Relaxed structures from a DFT study of one CO2 molecule in organosilicate glass (SiCOH) with one methyl group to each Si (modelled as Si22C22O33H66)

They can include metastable forms, forms that only their symmetry keeps from distorting, and reference structures, such as a clean host or a free molecule. Many lattices were held, and may come from another functional. Learned potentials proposed many of the starting structures, and made any amorphous part.

A cell of the film with one added CO2 (23 C, 66 H, 35 O and 22 Si atoms), relaxed in r2SCAN+rVV10:
146
Lattice="11.0894 -0.0019 -0.0105 -0.0254 12.0279 0.3979 -0.02 0.3939 12.4046" pbc="T T T"
C 5.857 2.093 0.173
Si 4.751 3.564 0.168
H 1 1.72 0.323
O 1.249 7.048 0.301
C 0.829 2.797 0.417
H 10.872 2.939 0.687
O 5.577 4.877 0.683
O 6.109 7.431 0.926
Si 6.346 9.048 1.098
H 6.197 1.879 1.191
O 3.513 3.319 1.194
O 3.637 6.599 1.181
Si 5.188 6.229 1.508
H 3.974 9.561 1.462
Si 2.073 6.569 1.626
Si 1.975 3.479 1.683
H 9.36 4.177 1.833
H 8.918 2.46 1.875
H 10.019 7.088 1.875
O 7.738 9.255 1.939
O 1.649 5.046 2.007
C 4.899 9.776 2.009
H 4.991 10.863 2.103
H 7.697 3.696 2.2
H 8.477 6.284 2.2
H 0.832 10.906 2.221
H 10.583 12.053 2.175
C 8.75 3.433 2.352
C 9.249 6.926 2.633
H 0.961 0.386 2.759
H 1.998 8.721 2.81
C 0.263 11.615 2.832
H 7.494 12.041 2.891
H 4.798 9.362 3.02
O 1.828 2.672 3.086
C 1.776 7.679 3.061
Si 8.527 8.529 3.161
C 5.366 6.004 3.326
H 0.747 7.638 3.426
H 6.138 0.575 3.457
H 9.703 6.39 3.47
H 6.364 5.678 3.636
H 4.642 5.254 3.665
O 9.719 9.492 3.664
H 5.151 6.946 3.841
H 2.437 7.4 3.891
C 7.009 11.977 3.872
H 6.693 10.938 4.009
Si 9.144 3.354 4.15
Si 10.561 10.751 4.241
O 5.693 3.035 4.338
O 10.742 3.342 4.415
O 7.444 8.309 4.364
Si 1.204 2.91 4.575
H 4.15 1.163 4.66
Si 8.178 0.456 4.823
O 8.451 2.052 4.81
O 8.512 4.646 4.914
H 2.146 5.158 4.912
H 3.658 11.496 5.097
O 9.579 11.73 5.082
C 3.889 0.34 5.333
O 0.588 10.187 5.288
O 1.295 1.489 5.359
C 5.881 3.233 5.475
C 2.161 4.214 5.466
H 3.206 3.906 5.579
H 10.329 7.366 5.554
H 0.078 5.812 5.656
Si 7.305 8.13 5.974
C 10.41 6.435 6.125
H 4.862 7.968 6.129
H 5.405 9.661 6.187
Si 2.39 0.755 6.321
Si 8.806 5.526 6.254
O 7.564 6.577 6.398
H 1.812 7.873 6.369
H 4.738 12.142 6.351
H 1.769 4.39 6.474
C 5.629 8.643 6.522
O 6.031 3.434 6.616
O 8.463 9.061 6.634
O 7.467 12.143 6.655
Si 0.915 10.095 6.881
H 10.774 6.689 7.127
C 1.949 8.598 7.176
H 3.011 8.856 7.224
O 1.703 11.439 7.348
O 8.822 4.516 7.524
O 2.772 1.755 7.554
H 5.56 8.623 7.616
O 10.634 10.038 7.739
H 3.312 6.186 7.941
Si 9.144 9.508 8.028
O 9.094 1.155 8.084
H 4.718 5.122 8.105
H 1.667 8.115 8.114
Si 7.811 12.183 8.246
H 5.954 1.623 8.383
C 4.035 5.775 8.656
O 8.259 10.679 8.71
C 6.335 0.675 8.776
O 0.454 1.857 8.762
Si 2.042 2.098 8.975
O 9.168 8.245 9.024
H 4.617 6.609 9.06
H 5.514 11.956 9.081
Si 8.886 4.575 9.15
Si 10.026 1.712 9.296
O 2.273 3.666 9.329
H 6.81 5.826 9.492
H 6.522 4.086 9.585
O 9.918 5.769 9.557
O 9.477 3.18 9.725
H 3.211 8.732 9.722
H 6.545 0.806 9.842
C 7.221 4.881 9.863
Si 3.143 4.868 9.986
Si 9.898 7.292 10.117
C 2.745 0.995 10.276
H 3.83 1.127 10.332
O 0.357 7.78 10.258
H 2.52 11.978 10.411
C 9.955 0.568 10.743
O 2.135 5.874 10.78
C 3.011 8.621 10.791
H 10.307 11.605 10.865
H 7.255 4.936 10.956
H 8.929 0.442 11.107
O 4.162 4.215 11.073
Si 1.673 7.397 11.129
H 2.727 9.604 11.182
H 2.327 1.189 11.268
H 3.937 8.316 11.289
H 7.346 9.825 11.26
H 5.612 10.189 11.262
H 10.558 0.945 11.575
H 7.927 7.246 11.584
C 9.006 7.374 11.713
H 0.957 3.656 11.841
H 6.719 2.644 11.948
C 6.531 10.249 11.855
H 6.751 11.312 12.009
H 5.302 1.605 12.209
H 9.173 8.325 12.226
H 9.358 6.574 12.37

A cell of the film with one added CO2 (23 C, 66 H, 35 O and 22 Si atoms), relaxed in r2SCAN+rVV10:
146
Lattice="11.0894 -0.0019 -0.0105 -0.0254 12.0279 0.3979 -0.02 0.3939 12.4046" pbc="T T T"
Si 4.73 3.547 0.148
C 5.847 2.084 0.176
H 1.165 1.67 0.264
O 1.325 7.11 0.321
C 0.866 2.71 0.431
O 10.286 9.518 0.487
O 5.572 4.878 0.583
H 10.918 2.702 0.762
O 6.112 7.404 0.984
Si 6.298 9.034 1.074
H 6.267 1.943 1.177
O 3.525 3.35 1.224
O 3.661 6.555 1.293
H 3.9 9.585 1.258
Si 5.222 6.165 1.526
Si 1.973 3.471 1.687
Si 2.082 6.56 1.659
H 8.97 2.555 1.783
H 9.524 4.242 1.776
H 9.976 7.226 1.833
C 4.793 9.784 1.863
H 7.816 3.865 2.046
O 1.593 5.037 1.962
O 7.618 9.318 1.997
H 4.899 10.87 1.962
H 10.761 11.969 2.096
H 8.471 6.372 2.184
C 8.84 3.536 2.255
H 1.109 10.993 2.472
C 9.231 7.031 2.608
H 2.018 8.696 2.845
H 0.911 0.523 2.864
H 4.623 9.375 2.867
C 0.359 11.663 2.904
H 7.387 12.01 2.89
O 1.837 2.698 3.109
C 1.751 7.663 3.091
Si 8.482 8.61 3.175
C 5.494 5.777 3.307
H 9.72 6.495 3.425
H 0.706 7.655 3.41
H 6.062 0.606 3.461
H 4.878 4.913 3.588
H 6.532 5.543 3.558
O 9.665 9.609 3.632
H 5.193 6.623 3.934
H 2.368 7.37 3.949
C 6.926 11.997 3.884
Si 9.135 3.421 4.073
H 6.598 10.97 4.071
Si 10.53 10.827 4.25
O 10.718 3.317 4.413
O 7.463 8.361 4.429
Si 1.188 2.927 4.589
O 8.337 2.15 4.666
Si 8.13 0.549 4.775
O 8.55 4.747 4.811
H 2.119 5.184 4.942
H 3.782 11.937 4.95
O 9.551 11.861 5.023
H 4.363 1.511 5.051
O 0.489 10.206 5.333
C 3.976 0.555 5.422
O 1.299 1.51 5.379
C 2.135 4.233 5.486
H 10.345 7.435 5.493
H 3.183 3.928 5.589
H 0.122 5.896 5.592
Si 7.352 8.171 6.037
C 10.441 6.503 6.06
O 7.524 0.23 6.246
Si 8.853 5.57 6.18
H 4.911 8.012 6.223
H 1.793 7.905 6.345
H 5.457 9.7 6.33
Si 2.406 0.808 6.351
O 7.617 6.609 6.428
H 4.734 12.133 6.437
H 1.745 4.397 6.495
C 5.686 8.671 6.629
O 8.52 9.091 6.705
Si 0.902 10.125 6.902
H 10.793 6.759 7.064
C 1.906 8.602 7.18
H 2.966 8.851 7.276
O 1.781 11.432 7.296
O 8.893 4.496 7.401
O 2.685 1.771 7.634
H 5.631 8.617 7.722
Si 7.83 0.264 7.837
O 10.656 10.135 7.821
H 3.161 6.045 7.928
O 9.074 1.265 8.14
H 4.475 4.868 8.055
H 1.589 8.089 8.092
Si 9.159 9.609 8.096
H 5.897 1.699 8.296
C 3.878 5.592 8.62
C 6.297 0.772 8.721
O 8.244 10.794 8.708
O 0.475 1.507 9.039
Si 8.99 4.61 9.023
H 4.554 6.378 8.971
H 5.496 12.032 9.024
Si 2.026 1.973 9.112
O 9.158 8.42 9.18
Si 10.004 1.734 9.391
H 6.802 5.662 9.398
O 9.92 5.902 9.352
O 2.081 3.559 9.473
H 6.683 3.902 9.45
O 9.75 3.317 9.631
H 3.332 8.4 9.62
C 7.304 4.754 9.749
H 6.473 0.931 9.789
Si 3.013 4.768 10.022
Si 9.886 7.325 10.127
C 2.983 0.974 10.326
H 4.028 1.297 10.32
O 0.344 7.807 10.336
H 2.927 11.943 10.447
C 3.111 8.448 10.689
H 7.329 4.785 10.843
O 2.05 5.807 10.832
C 9.562 0.793 10.917
H 2.916 9.492 10.949
O 4.097 4.145 11.064
Si 1.688 7.367 11.138
H 9.479 11.747 11.112
H 4.002 8.121 11.237
H 5.699 10.044 11.157
H 2.603 1.064 11.347
H 8.587 1.103 11.311
H 7.421 9.648 11.283
H 7.901 6.931 11.498
H 10.302 0.964 11.705
C 8.955 7.148 11.693
C 6.584 10.131 11.797
H 6.659 2.614 11.882
H 0.879 3.634 11.878
H 6.825 11.196 11.886
H 5.291 1.564 12.306
H 9.361 6.322 12.286
H 8.996 8.051 12.302
O 1.297 10.694 12.309
C 0.239 10.291 12.603

A cell of the film with one added CO2 (23 C, 66 H, 35 O and 22 Si atoms), relaxed in r2SCAN+rVV10:
146
Lattice="11.0894 -0.0019 -0.0105 -0.0254 12.0279 0.3979 -0.02 0.3939 12.4046" pbc="T T T"
C 5.642 2.009 0.182
H 0.437 2.087 0.153
C 0.535 3.177 0.161
H 10.626 3.588 0.308
O 5.441 4.797 0.579
O 6.226 7.272 0.93
O 3.246 3.369 0.979
Si 6.442 8.901 1.041
H 6.043 1.883 1.193
O 3.708 6.665 1.261
H 4.062 9.512 1.257
Si 1.722 3.672 1.475
Si 5.223 6.126 1.495
Si 2.119 6.737 1.578
O 1.57 5.238 1.896
O 7.782 9.161 1.948
C 4.967 9.674 1.853
H 9.195 2.444 1.979
H 9.515 4.185 2.046
H 10.093 7.047 2.001
H 5.106 10.753 1.96
H 10.341 11.883 2.064
H 7.86 3.584 2.224
H 0.754 10.965 2.195
O 3.408 0.519 2.315
H 8.553 6.228 2.268
C 8.909 3.381 2.47
H 0.654 0.515 2.588
C 9.3 6.878 2.732
C 0.08 11.629 2.746
O 1.474 2.81 2.833
H 2.117 8.875 2.775
C 3.889 1.414 2.89
H 4.788 9.264 2.855
H 7.368 11.998 2.946
C 1.798 7.853 3.001
Si 8.534 8.475 3.214
C 5.487 5.737 3.275
H 0.746 7.89 3.295
O 4.413 2.284 3.471
H 6.516 5.451 3.513
H 6.01 0.355 3.588
H 4.836 4.904 3.564
H 9.728 6.345 3.583
O 9.679 9.477 3.741
H 5.237 6.6 3.901
H 2.376 7.521 3.871
C 6.933 11.845 3.94
H 6.72 10.777 4.044
Si 10.496 10.79 4.226
Si 9.137 3.247 4.293
Si 1.204 2.895 4.444
O 7.424 8.259 4.393
O 10.701 3.039 4.683
H 1.891 5.242 4.729
O 8.245 2.015 4.843
Si 8.086 0.405 4.87
O 8.606 4.591 5.029
O 1.717 1.475 5.056
H 3.219 4.12 5.081
O 9.531 11.775 5.084
C 2.143 4.288 5.202
O 0.569 10.285 5.251
H 4.015 11.542 5.37
H 10.469 7.135 5.533
H 4.833 0.946 5.668
Si 7.287 8.079 6.004
H 4.847 7.891 6.139
H 0.145 5.665 6.164
H 5.379 9.588 6.167
Si 2.458 0.801 6.341
H 1.944 4.36 6.277
C 10.425 6.377 6.323
C 4.085 12.177 6.261
Si 8.808 5.484 6.369
O 7.56 6.534 6.428
H 1.799 7.987 6.393
C 5.603 8.58 6.529
O 8.427 9.014 6.689
O 7.436 12.037 6.713
Si 0.873 10.201 6.847
H 3.051 9.066 7.029
C 2.002 8.775 7.126
H 4.492 11.564 7.07
H 10.624 6.875 7.275
O 1.531 11.609 7.326
O 2.625 1.914 7.518
H 5.518 8.585 7.621
O 8.721 4.511 7.666
O 10.608 10.021 7.713
H 3.362 6.247 7.861
H 4.656 5.045 7.953
H 1.844 8.354 8.121
Si 9.139 9.474 8.061
O 8.968 1.169 8.15
Si 7.755 12.12 8.302
H 5.812 1.463 8.387
C 4.067 5.757 8.542
O 0.298 2.026 8.712
C 6.261 0.568 8.832
O 8.269 10.64 8.775
Si 1.883 2.258 8.929
H 4.752 6.517 8.926
O 9.209 8.22 9.076
H 5.485 11.8 9.223
Si 9.923 1.749 9.332
O 2.119 3.834 9.253
Si 8.842 4.611 9.287
O 9.969 5.741 9.636
H 3.477 8.657 9.599
H 6.915 6.059 9.744
H 6.45 4.354 9.75
H 6.494 0.794 9.878
O 9.317 3.166 9.858
Si 3.147 4.915 9.894
C 7.233 5.056 10.05
Si 10.014 7.289 10.139
O 0.48 7.784 10.147
C 2.565 1.18 10.264
H 3.66 1.217 10.255
H 2.233 12.17 10.492
C 3.147 8.716 10.64
C 10.005 0.532 10.717
H 10.292 11.582 10.731
O 2.308 5.983 10.793
H 2.826 9.744 10.837
O 4.14 4.115 10.908
Si 1.81 7.514 11.041
H 7.287 5.045 11.144
H 5.841 9.927 11.128
H 9.028 0.4 11.196
H 2.227 1.479 11.261
H 4.007 8.5 11.283
H 7.575 9.606 11.255
H 10.717 0.831 11.491
H 0.849 3.897 11.576
H 8.205 7.225 11.811
C 9.284 7.403 11.813
C 6.715 10.032 11.778
H 6.478 2.505 11.908
H 6.903 11.106 11.896
H 5.075 1.495 12.314
H 9.47 8.373 12.285
H 9.746 6.636 12.441
Si 4.564 3.907 12.463
O 1.388 7.664 12.614

A cell of the film with one added CO2 (23 C, 66 H, 35 O and 22 Si atoms), relaxed in r2SCAN+rVV10:
146
Lattice="11.0894 -0.0019 -0.0105 -0.0254 12.0279 0.3979 -0.02 0.3939 12.4046" pbc="T T T"
C 0.605 3.154 0.118
C 5.699 2.053 0.158
H 10.654 3.385 0.344
O 5.462 4.847 0.529
O 3.302 3.395 0.987
O 6.215 7.31 0.981
Si 6.438 8.934 1.113
O 2.798 0.31 1.224
H 6.04 1.889 1.185
O 3.701 6.67 1.281
H 4.068 9.588 1.375
Si 1.759 3.656 1.454
Si 5.22 6.135 1.496
Si 2.108 6.717 1.585
O 1.574 5.212 1.902
H 9.14 2.412 1.968
H 9.474 4.152 2.001
H 10.082 7.052 1.984
O 7.796 9.173 1.998
C 4.979 9.694 1.973
C 3.407 0.788 2.099
H 5.163 10.762 2.13
H 0.529 10.996 2.119
H 10.057 11.809 2.119
H 7.82 3.565 2.227
H 8.549 6.218 2.24
H 0.394 0.548 2.509
C 8.872 3.358 2.452
C 9.296 6.857 2.717
C 10.958 11.619 2.717
O 1.499 2.753 2.785
H 2.031 8.869 2.756
O 4.042 1.243 2.967
C 1.769 7.835 3.004
H 4.802 9.24 2.955
H 7.444 11.944 2.99
Si 8.528 8.437 3.249
C 5.483 5.669 3.259
H 0.726 7.825 3.328
H 6.058 0.408 3.546
H 4.884 4.779 3.49
H 6.526 5.441 3.499
H 9.735 6.305 3.55
O 9.67 9.408 3.841
H 5.164 6.472 3.931
H 2.387 7.544 3.862
C 6.956 11.857 3.969
H 6.694 10.804 4.109
Si 9.149 3.249 4.272
Si 10.454 10.763 4.262
Si 1.224 2.858 4.396
O 7.4 8.185 4.404
O 10.728 3.089 4.617
H 2.026 5.174 4.646
Si 8.091 0.404 4.916
O 8.303 2.007 4.864
O 1.654 1.425 5.034
O 8.603 4.589 5.007
H 3.284 3.997 5.063
C 2.215 4.22 5.148
O 0.607 10.312 5.217
O 9.515 11.716 5.181
H 4.02 11.51 5.403
H 4.776 0.993 5.559
H 10.385 7.257 5.586
H 0.132 5.728 5.902
Si 7.258 8.033 6.018
H 4.815 7.807 6.13
H 5.325 9.511 6.15
H 1.991 4.328 6.215
C 4.079 12.208 6.245
Si 2.436 0.792 6.317
C 10.433 6.391 6.256
Si 8.831 5.472 6.351
H 1.799 7.977 6.366
O 7.57 6.501 6.465
C 5.56 8.508 6.521
O 8.363 9.013 6.694
Si 0.877 10.194 6.821
O 7.409 12.076 6.754
H 3.043 9.048 7.032
C 1.992 8.759 7.107
H 4.539 11.684 7.087
H 10.734 6.75 7.244
O 1.539 11.59 7.331
O 2.582 1.932 7.473
O 8.801 4.483 7.639
H 5.463 8.522 7.612
O 10.591 10.003 7.649
H 3.325 6.242 7.848
H 4.624 5.043 7.918
Si 9.127 9.47 8.039
H 1.814 8.333 8.097
O 8.971 1.169 8.188
Si 7.755 12.124 8.338
H 5.825 1.462 8.444
C 4.041 5.751 8.517
O 0.303 1.988 8.764
O 8.282 10.639 8.778
C 6.272 0.565 8.887
Si 1.892 2.238 8.917
H 4.729 6.512 8.895
O 9.219 8.213 9.046
O 2.119 3.812 9.26
Si 8.867 4.609 9.262
H 5.492 11.8 9.279
Si 9.921 1.745 9.375
O 9.981 5.745 9.633
H 6.921 6.057 9.596
H 3.445 8.696 9.609
H 6.462 4.352 9.666
H 6.511 0.789 9.932
O 9.328 3.178 9.875
Si 3.142 4.907 9.881
C 7.232 5.071 9.959
Si 10.012 7.295 10.127
C 2.638 1.138 10.194
H 3.727 1.247 10.203
O 0.479 7.79 10.152
H 2.379 12.121 10.354
C 3.142 8.714 10.659
C 9.961 0.544 10.777
O 2.305 5.978 10.779
H 10.255 11.588 10.812
O 4.151 4.123 10.892
H 2.829 9.734 10.906
Si 1.806 7.506 11.044
H 7.252 5.108 11.053
H 8.967 0.423 11.222
H 2.271 1.347 11.202
H 5.78 10.021 11.235
H 4.018 8.472 11.272
H 7.514 9.676 11.304
H 10.644 0.849 11.574
H 0.822 4.029 11.569
H 8.176 7.261 11.769
C 9.257 7.426 11.789
H 6.566 2.588 11.934
C 6.674 10.1 11.861
H 6.878 11.168 12.001
H 5.162 1.544 12.219
H 9.448 8.396 12.257
H 0.654 2.464 12.386
Si 4.599 3.935 12.441
H 9.698 6.656 12.429
O 1.378 7.635 12.617

A cell of the film with one added CO2 (23 C, 66 H, 35 O and 22 Si atoms), relaxed in r2SCAN+rVV10:
146
Lattice="11.0894 -0.0019 -0.0105 -0.0254 12.0279 0.3979 -0.02 0.3939 12.4046" pbc="T T T"
H 5.346 1.205 0.229
H 0.364 1.974 0.172
C 0.453 3.065 0.155
H 10.539 3.474 0.277
O 4.98 4.994 0.312
C 5.719 2.205 0.475
H 3.897 9.445 0.453
O 3.146 3.247 1.026
O 6.067 7.248 1.009
Si 6.25 8.882 0.957
H 4.789 10.842 1.078
C 4.637 9.762 1.196
H 5.964 2.211 1.541
Si 1.619 3.613 1.463
Si 5.131 6.041 1.552
Si 2.097 6.711 1.59
O 1.473 5.216 1.727
H 10.482 0.071 1.806
O 3.682 6.672 1.942
H 9.281 7.028 1.974
H 9.641 2.507 2.221
H 8.01 3.172 2.245
H 9.411 4.26 2.173
O 7.27 9.279 2.172
H 4.213 9.6 2.188
H 0.646 10.885 2.21
H 0.242 8.093 2.439
H 7.51 0.092 2.591
C 9.028 3.33 2.606
C 1.268 7.872 2.743
H 0.866 0.341 2.768
H 6.683 4.589 2.81
H 1.811 8.821 2.788
C 0.124 11.612 2.841
O 1.319 2.852 2.865
H 8.025 6.242 2.932
C 5.77 5.146 3.028
C 8.81 6.996 2.959
H 5.004 4.42 3.331
Si 8.152 8.657 3.382
H 6.167 0.816 3.49
O 9.4 9.643 3.65
H 9.565 6.663 3.675
H 1.224 7.468 3.761
H 5.966 5.79 3.888
C 6.946 12.106 3.943
H 6.485 11.119 4.047
Si 10.393 10.773 4.249
Si 9.153 3.327 4.447
Si 1.171 2.934 4.485
O 3.931 9.445 4.515
H 2.101 5.203 4.738
C 4.056 8.3 4.718
O 7.186 8.605 4.71
Si 8.102 0.476 4.945
O 10.723 3.268 4.861
O 4.17 7.159 4.939
H 4.114 12.138 4.914
O 8.332 2.074 5.049
H 3.339 3.981 5.034
O 1.528 1.461 5.073
O 8.518 4.651 5.133
C 2.282 4.223 5.194
O 0.385 10.061 5.242
O 9.535 11.815 5.152
H 4.636 1.612 5.316
C 4.191 0.624 5.48
H 10.493 7.147 5.592
Si 2.506 0.783 6.186
H 0.109 5.618 6.167
H 1.834 7.819 6.217
H 2.129 4.311 6.274
Si 7.357 8.262 6.293
Si 8.776 5.569 6.446
C 10.436 6.373 6.364
O 7.571 6.665 6.485
H 4.851 12.092 6.52
O 8.702 9.021 6.811
Si 0.96 10.063 6.762
O 7.431 12.014 6.754
H 5.497 9.755 6.941
C 1.967 8.54 7.028
O 1.88 11.37 7.012
H 3.026 8.801 7.102
H 5.098 8.035 7.211
H 10.689 6.839 7.319
C 5.889 8.788 7.271
O 2.554 1.72 7.515
H 3.502 5.785 7.743
O 8.66 4.645 7.777
O 10.828 10.136 7.833
H 4.597 4.406 7.874
H 1.678 8.046 7.958
Si 9.364 9.564 8.183
O 8.697 1.299 8.308
H 6.17 8.881 8.327
C 4.131 5.22 8.441
Si 7.683 12.091 8.357
H 5.591 1.175 8.469
O 0.18 1.734 8.678
H 4.93 5.88 8.791
O 8.419 10.708 8.826
Si 1.766 1.977 8.914
H 5.393 11.45 9.037
H 3.776 8.144 9.23
C 6.067 12.294 9.219
O 1.984 3.546 9.292
O 9.452 8.366 9.268
Si 9.817 1.752 9.395
Si 8.925 4.707 9.38
O 10.078 5.826 9.67
Si 3.129 4.557 9.837
H 6.23 0.358 9.903
O 9.474 3.265 9.875
H 6.58 4.423 10.066
H 7.028 6.135 10.054
O 0.775 7.733 10.094
C 2.422 0.855 10.226
Si 10.287 7.341 10.213
H 3.515 0.898 10.259
C 7.385 5.127 10.3
C 3.571 8.323 10.288
H 3.406 9.397 10.423
H 2.097 11.849 10.415
O 2.4 5.743 10.679
C 9.788 0.616 10.854
O 4.051 3.726 10.899
Si 2.141 7.333 10.886
H 4.466 8.038 10.855
H 6.234 9.71 10.936
H 9.744 11.6 10.923
H 2.049 1.126 11.219
H 7.55 5.095 11.383
H 7.839 9.184 11.447
H 10.663 0.747 11.494
H 8.898 0.792 11.47
H 0.778 3.759 11.565
C 6.971 9.776 11.743
H 7.297 10.82 11.798
C 9.75 7.437 11.969
H 8.686 7.212 12.091
H 6.62 2.768 12.312
H 9.949 8.423 12.402
Si 4.426 3.865 12.477
H 10.318 6.697 12.545
O 1.892 7.62 12.464

A cell of the film with one added CO2 (23 C, 66 H, 35 O and 22 Si atoms), relaxed in r2SCAN+rVV10:
146
Lattice="11.0894 -0.0019 -0.0105 -0.0254 12.0279 0.3979 -0.02 0.3939 12.4046" pbc="T T T"
C 0.647 2.994 0.137
H 4.963 1.021 0.268
H 10.671 3.203 0.262
Si 4.497 3.424 0.314
C 5.541 1.923 0.493
O 5.372 4.759 0.662
O 6.003 7.322 0.774
Si 6.241 8.946 0.958
H 3.849 9.531 1.187
O 3.23 3.331 1.337
O 3.547 6.556 1.27
H 5.915 1.838 1.517
Si 5.107 6.152 1.463
Si 1.633 3.563 1.581
Si 1.958 6.626 1.594
C 4.753 9.688 1.787
O 1.388 5.139 1.928
O 7.559 9.176 1.895
H 4.886 10.765 1.93
H 9.097 2.663 1.963
H 9.926 7.099 2.048
H 10.815 12.062 1.978
H 7.841 3.901 2.093
H 9.554 4.372 2.074
H 0.875 10.732 2.152
H 8.363 6.338 2.332
C 8.845 3.622 2.434
H 1.168 0.233 2.629
C 0.385 11.547 2.695
C 9.121 6.987 2.778
H 2.05 8.753 2.812
H 4.585 9.245 2.777
H 7.288 11.882 2.777
O 1.176 2.717 2.887
C 1.66 7.751 3.017
C 5.468 5.913 3.246
Si 8.39 8.624 3.176
H 0.605 7.851 3.283
H 5.954 0.435 3.36
H 6.492 5.595 3.46
O 9.565 9.671 3.522
H 4.794 5.128 3.61
H 9.523 6.478 3.656
H 5.276 6.822 3.823
C 6.84 11.861 3.777
H 2.192 7.371 3.898
H 6.551 10.827 3.986
Si 10.489 10.878 4.09
Si 8.919 3.391 4.264
O 7.352 8.517 4.436
Si 0.925 2.876 4.492
Si 8.037 0.483 4.638
O 8.018 2.101 4.634
H 4.315 1.391 4.695
H 1.738 5.19 4.728
O 9.532 12.021 4.735
O 10.454 3.191 4.753
H 3.035 3.989 4.83
H 3.754 11.759 4.771
C 2.008 4.215 5.142
O 8.302 4.643 5.092
C 3.965 0.464 5.166
O 1.305 1.456 5.177
O 0.374 10.295 5.256
H 10.548 6.674 5.533
H 2.792 8.746 6.035
Si 2.444 0.804 6.139
O 4.256 6.203 6.097
Si 7.349 8.31 6.05
H 1.998 4.283 6.234
C 4.814 5.182 6.21
H 4.756 12.122 6.192
O 5.353 4.152 6.322
Si 8.55 5.52 6.439
O 7.445 6.721 6.397
H 4.933 8.544 6.414
C 10.284 6.156 6.461
O 7.554 12.034 6.52
H 10.976 5.318 6.591
H 1.469 7.745 6.644
O 8.689 9.051 6.618
H 5.782 10.095 6.608
C 2.031 8.668 6.817
C 5.834 9.021 6.804
Si 0.941 10.148 6.769
O 1.789 11.477 7.186
O 2.837 1.845 7.333
H 10.448 6.848 7.289
O 9.264 1.2 7.8
O 8.251 4.622 7.767
H 2.543 8.575 7.778
O 10.805 10.012 7.826
H 5.848 8.872 7.891
Si 9.28 9.535 8.046
Si 7.956 12.227 8.082
H 6.199 1.788 8.182
O 0.539 2.185 8.488
H 4.014 6.578 8.466
C 6.533 0.84 8.622
O 8.394 10.753 8.644
Si 2.138 2.303 8.732
H 5.288 5.366 8.716
Si 10.163 1.778 9.033
O 2.506 3.869 9.02
H 5.669 12.164 8.979
O 9.175 8.308 9.089
C 4.498 5.938 9.208
Si 8.728 4.542 9.325
O 9.471 3.13 9.602
O 9.774 5.763 9.588
H 6.774 1.016 9.676
H 3.354 8.662 9.685
H 4.975 6.592 9.946
C 2.727 1.189 10.081
Si 3.255 4.879 10.055
Si 9.902 7.29 10.128
O 0.389 7.692 10.142
H 3.818 1.244 10.162
H 2.429 12.184 10.234
H 6.558 3.891 10.277
C 10.273 0.5 10.362
H 10.73 11.625 10.369
C 7.328 4.633 10.511
H 6.85 5.613 10.542
C 3.009 8.648 10.721
O 2.184 5.868 10.787
H 2.632 9.648 10.964
H 2.306 1.44 11.058
Si 1.694 7.402 11.056
H 5.661 10.073 11.068
H 9.253 12.237 11.117
H 10.847 0.851 11.223
O 3.932 3.934 11.193
H 7.379 9.662 11.182
H 3.874 8.449 11.363
H 7.7 4.423 11.521
H 0.938 3.855 11.604
C 6.542 10.12 11.717
H 8.072 7.275 11.782
C 9.155 7.42 11.797
H 6.783 11.18 11.863
H 6.385 2.348 12.226
H 9.363 8.389 12.261
H 0.736 2.303 12.447
H 9.584 6.645 12.44
O 1.232 7.535 12.622
